Relaxed surfaces of VRu3Si2 (P-3m1)

Miller indices refer to the conventional cell with roughly a = 4.2 Å, c = 5.1 Å. A slab's termination, or an adsorbate's site, needn't be the most stable one. Unless it was free, the lattice is the bulk crystal's, which may come from another functional.

A (0001) slab (18 Ru, 12 Si and 6 V atoms), relaxed in r2SCAN:
36
Lattice="4.1414 0 0 0 7.1731 0 0 0 29.898" pbc="T T F"
Ru 0 7.121 7.665
Si 2.071 1.211 8.243
Si 0 4.752 8.273
Ru 0 2.468 9.093
Ru 2.071 5.868 9.098
V 2.071 3.594 9.614
V 0 0.002 9.78
Ru 2.071 1.173 10.782
Ru 0 4.797 10.845
Si 0 2.397 11.479
Si 2.071 5.975 11.49
Ru 2.071 3.556 12.404
Ru 0 0.021 12.474
Si 2.071 1.194 13.265
Si 0 4.782 13.275
Ru 0 2.405 14.11
Ru 2.071 5.962 14.092
V 2.071 3.582 14.928
V 0 0.005 14.97
Ru 2.071 1.181 15.788
Ru 0 4.798 15.806
Si 0 2.393 16.633
Si 2.071 5.978 16.623
Ru 2.071 3.566 17.424
Ru 0 0.031 17.494
Si 2.071 1.189 18.419
Si 0 4.785 18.408
Ru 0 2.413 19.116
Ru 2.071 5.963 19.053
V 2.071 3.584 20.118
V 0 7.166 20.284
Ru 2.071 1.118 20.805
Ru 0 4.891 20.8
Si 2.071 6.007 21.625
Si 0 2.376 21.655
Ru 2.071 3.639 22.233

A (0001) slab (9 Ru, 6 Si and 3 V atoms, net moment 0.8 μB), relaxed in r2SCAN with the first 6 atoms held:
18
Lattice="4.1414 0 0 -2.0707 3.5866 0 0 0 28.989" pbc="T T F"
Ru 0 0 12.393
Si 2.071 1.196 13.302
Ru 0 2.391 14.056
V 0 0 14.949
Ru 2.071 1.196 15.842
Si 0 2.391 16.596
Ru 0 0 7.531
Si 2.071 1.196 8.153
Ru 0 2.391 9.07
V 0 0 9.731
Ru 2.071 1.196 10.747
Si 0 2.391 11.481
Ru 0 0 17.532
Si 2.071 1.196 18.37
Ru 0 2.391 19.087
V 0 0 20.241
Ru 2.071 1.196 20.767
Si 0 2.391 21.503

A (10-10) slab (9 Ru, 6 Si and 3 V atoms, net moment 1.1 μB), relaxed in r2SCAN:
18
Lattice="4.1414 0 0 0 5.1127 0 0 0 24.1241" pbc="T T F"
Ru 0 0.895 7.437
Si 0 3.495 7.407
V 2.071 5.103 8.275
Ru 2.071 2.655 8.573
Si 0 1.677 9.665
Ru 0 4.282 9.744
Ru 2.071 0.881 10.867
Si 2.071 3.486 10.865
V 0 0 12.062
Ru 0 2.556 12.062
Si 2.071 1.627 13.259
Ru 2.071 4.232 13.258
Ru 0 0.831 14.38
Si 0 3.435 14.459
Ru 2.071 2.458 15.551
V 2.071 0.009 15.849
Si 0 1.618 16.717
Ru 0 4.217 16.687

A (11-20) slab (15 Ru, 10 Si and 5 V atoms, net moment 2 μB), relaxed in r2SCAN:
30
Lattice="5.1127 0 0 0 7.1731 0 0 0 22.8428" pbc="T T F"
Si 1.604 1.287 7.213
V 0 3.587 7.235
Si 3.509 5.886 7.213
Ru 4.179 1.142 7.358
Ru 0.933 6.031 7.358
Ru 2.556 3.587 7.457
V 0 0 9.235
Si 3.461 2.357 9.341
Si 1.652 4.816 9.341
Ru 2.556 0 9.44
Ru 0.85 2.392 9.383
Ru 4.263 4.781 9.383
Si 1.635 1.168 11.421
Ru 4.249 1.214 11.421
V 0 3.587 11.421
Ru 2.556 3.587 11.421
Ru 0.864 5.959 11.421
Si 3.478 6.005 11.421
Ru 2.556 0 13.403
Ru 0.85 2.392 13.46
Si 3.461 2.357 13.502
Si 1.652 4.816 13.502
Ru 4.263 4.781 13.46
V 0 0 13.608
Ru 2.556 3.587 15.386
Ru 4.179 1.142 15.485
Ru 0.933 6.031 15.485
Si 1.604 1.287 15.63
V 0 3.587 15.608
Si 3.509 5.886 15.63

A (10-12) slab (15 Ru, 10 Si and 5 V atoms, net moment 1.4 μB), relaxed in r2SCAN:
30
Lattice="4.1414 0 0 0 8.8087 0 0 0 22.9793" pbc="T T F"
Si 2.071 8.752 7.234
Si 2.071 3.054 7.293
V 2.071 5.979 7.303
Ru 0 1.462 7.427
Ru 0 4.457 7.412
Ru 0 7.444 7.527
V 0 2.971 9.28
Ru 2.071 1.476 9.405
Ru 2.071 4.451 9.449
Si 0 5.882 9.37
Si 0 0.06 9.467
Ru 2.071 7.32 9.498
Si 2.071 2.974 11.42
V 2.071 0.047 11.49
Ru 0 1.526 11.479
Ru 0 4.451 11.49
Ru 0 7.376 11.501
Si 2.071 5.929 11.56
Si 0 0.034 13.512
Ru 2.071 1.582 13.481
Ru 2.071 4.451 13.531
Si 0 3.02 13.61
Ru 2.071 7.426 13.575
V 0 5.931 13.699
Ru 0 1.459 15.452
Ru 0 4.445 15.567
Ru 0 7.44 15.553
Si 2.071 0.15 15.745
V 2.071 2.924 15.677
Si 2.071 5.848 15.686
